Relaxed structures: P-3m1 HfS2(0001) on Pmn21 Cu2ZnSiS4(010)

4 cells of HfS2(0001) on 1 of Cu2ZnSiS4(010), with [1-100] along [001]; the film is strained by +0.3% and −3.0% in the plane and +1.0% along its normal. The learned potential PET-MAD placed the film on the substrate, for up to three pairs of terminations. DFT then relaxed up to 6 Å on each side of the interface, with the rest of the substrate held and the rest of the film rigid, and the same atoms of each slab alone.

The strained slab of P-3m1 HfS2(0001) alone (16 Hf and 32 S atoms), relaxed in r2SCAN+rVV10:
48
Lattice="6.0986 0 0 0 7.283 0 0 0 34.56" pbc="T T F"
S 0.129 1.811 6.929
S 3.179 3.631 6.929
S 0.129 5.452 6.929
S 3.179 7.273 6.929
Hf 2.182 1.809 8.389
Hf 5.231 3.63 8.389
Hf 2.182 5.451 8.389
Hf 5.231 7.272 8.389
S 4.231 1.812 9.844
S 1.181 3.633 9.844
S 4.231 5.454 9.844
S 1.181 7.274 9.844
S 0.197 1.815 12.846
S 3.246 3.636 12.846
S 0.197 5.456 12.846
S 3.246 7.277 12.846
Hf 2.241 1.815 14.305
Hf 5.29 3.636 14.305
Hf 2.241 5.457 14.305
Hf 5.29 7.278 14.305
S 4.291 1.816 15.764
S 1.241 3.636 15.764
S 4.291 5.457 15.764
S 1.241 7.278 15.764
S 0.197 1.815 18.789
S 3.246 3.636 18.789
S 0.197 5.456 18.789
S 3.246 7.277 18.789
Hf 2.241 1.815 20.248
Hf 5.29 3.636 20.248
Hf 2.241 5.457 20.248
Hf 5.29 7.278 20.248
S 4.291 1.816 21.707
S 1.241 3.636 21.707
S 4.291 5.457 21.707
S 1.241 7.278 21.707
S 0.251 1.811 24.714
S 3.3 3.632 24.714
S 0.251 5.453 24.714
S 3.3 7.274 24.714
Hf 2.299 1.806 26.171
Hf 5.348 3.627 26.171
Hf 2.299 5.447 26.171
Hf 5.348 7.268 26.171
S 4.348 1.812 27.631
S 1.299 3.633 27.631
S 4.348 5.454 27.631
S 1.299 7.274 27.631
